Relaxed surfaces of Cu2SiSeTe2 (Cmc21)

Miller indices refer to the conventional cell with roughly a = 12.2 Å, b = 7.0 Å, c = 6.7 Å. A slab's termination, or an adsorbate's site, needn't be the most stable one. Unless it was free, the lattice is the bulk crystal's, which may come from another functional.

A (100) slab (8 Cu, 4 Se, 4 Si and 8 Te atoms), relaxed in r2SCAN+rVV10:
24
Lattice="6.666 0 0 0 6.9839 0 0 0 24.4555" pbc="T T F"
Te 0.824 1.304 7.043
Te 4.157 5.68 7.043
Cu 3.138 0.844 7.904
Cu 6.471 6.14 7.904
Si 0.128 2.383 9.148
Si 3.461 4.601 9.148
Se 4.338 2.405 9.202
Se 1.005 4.579 9.202
Cu 3.393 1.217 11.056
Cu 0.06 5.767 11.056
Te 0.868 1.196 11.212
Te 4.201 5.788 11.212
Te 4.201 2.296 13.243
Te 0.868 4.688 13.243
Cu 0.06 2.275 13.4
Cu 3.393 4.709 13.4
Se 1.005 1.087 15.253
Si 3.461 1.109 15.307
Si 0.128 5.875 15.307
Se 4.338 5.897 15.253
Cu 6.471 2.648 16.552
Cu 3.138 4.336 16.552
Te 4.157 2.188 17.412
Te 0.824 4.796 17.412

A (110) slab (8 Cu, 4 Se, 4 Si and 8 Te atoms), relaxed in r2SCAN+rVV10 with the first 8 atoms held:
24
Lattice="6.666 0 0 0 7.0577 0 0 0 24.522" pbc="T T F"
Cu 3.362 6.002 11.232
Si 0.049 1.194 11.323
Se 4.259 1.172 11.285
Te 0.83 5.888 11.278
Se 0.926 2.283 13.237
Si 3.382 2.262 13.199
Te 4.163 4.625 13.244
Cu 0.029 4.511 13.29
Te 4.152 1.15 7.037
Se 0.943 5.746 6.997
Si 2.979 6.205 7.736
Cu 6.426 0.497 7.925
Cu 0.033 4.925 9.043
Te 4.184 4.635 9.188
Cu 3.316 2.185 9.263
Te 0.782 2.4 9.273
Te 4.115 1.055 15.25
Cu 6.649 1.27 15.259
Te 0.851 5.879 15.334
Cu 3.366 5.588 15.479
Cu 3.093 2.959 16.597
Si 6.312 4.308 16.786
Te 0.819 2.306 17.485
Se 4.276 4.767 17.525

A (010) slab (12 Cu, 6 Se, 6 Si and 12 Te atoms), relaxed in r2SCAN+rVV10 with the first 12 atoms held:
36
Lattice="6.666 0 0 0 12.2666 0 0 0 22.5768" pbc="T T F"
Si 3.382 6.133 10.622
Te 0.83 2.031 10.746
Se 0.926 6.133 10.666
Te 0.83 10.235 10.746
Cu 3.362 1.91 10.763
Cu 3.362 10.357 10.763
Te 4.163 4.102 11.83
Cu 0.029 4.223 11.814
Cu 0.029 8.043 11.814
Te 4.163 8.164 11.83
Se 4.259 0 11.911
Si 0.049 0 11.955
Se 0.889 0 7.005
Te 0.668 4.11 7.12
Te 0.668 8.157 7.12
Si 2.912 0 7.86
Cu 3.02 4.13 7.912
Cu 3.02 8.137 7.912
Cu 0.153 1.879 8.304
Te 4.252 2.003 8.299
Te 4.252 10.264 8.299
Cu 0.153 10.388 8.304
Si 0.072 6.133 8.422
Se 4.2 6.133 8.419
Se 0.867 0 14.157
Si 3.405 0 14.155
Te 0.919 4.13 14.278
Cu 3.486 4.255 14.273
Cu 3.486 8.012 14.273
Te 0.919 8.136 14.278
Cu 6.353 2.004 14.665
Si 6.245 6.133 14.717
Cu 6.353 10.263 14.665
Te 4.001 2.024 15.456
Te 4.001 10.243 15.456
Se 4.223 6.133 15.572

A (021) slab (16 Cu, 8 Se, 8 Si and 16 Te atoms), relaxed in r2SCAN+rVV10 with the first 18 atoms held:
48
Lattice="9.7081 0 0 -1.9584 9.5085 0 0 0 26.267" pbc="T T F"
Te 5.134 1.108 11.656
Te 7.7 4.257 11.656
Se 0.546 7.467 11.772
Te 1.147 1.686 12.242
Se 3.643 4.943 12.215
Te 6.33 8.045 12.242
Cu 3.465 2.624 12.816
Cu 5.878 5.585 12.816
Si -1.125 8.829 12.951
Si 1.941 6.331 13.317
Cu 6.632 0.043 13.432
Cu 9.045 3.004 13.432
Te 0.556 4.839 14.749
Te 3.123 7.987 14.749
Se 7.636 1.689 14.865
Te 3.711 2.267 15.335
Te 6.278 5.416 15.335
Se -0.934 8.674 15.309
Te 2.404 0.578 8.277
Te 7.669 7.037 8.277
Si 0.535 7.477 8.427
Se 4.885 3.931 8.548
Se 8.162 1.26 8.936
Te 1.153 4.302 9.025
Te 3.769 7.511 9.025
Cu 4.455 1.715 9.272
Cu 6.968 4.799 9.272
Cu 0.685 1.822 9.721
Cu 6.103 8.471 9.721
Si 3.354 5.179 9.819
Si 6.694 2.457 10.127
Cu -0.527 5.901 10.146
Cu 1.864 8.834 10.146
Cu -1.09 6.319 16.04
Cu 1.34 9.301 16.04
Si 5.982 3.037 16.115
Si 9.013 0.567 16.456
Cu 2.072 3.776 16.54
Cu 4.469 6.717 16.54
Te 0.526 2.206 17.873
Te 5.695 8.549 17.873
Se 3.017 5.453 17.973
Cu 5.77 0.626 18.153
Cu 8.301 3.731 18.153
Si 1.309 6.846 18.205
Se 6.069 2.966 18.35
Te -1.014 6.166 18.618
Te 1.506 9.258 18.618
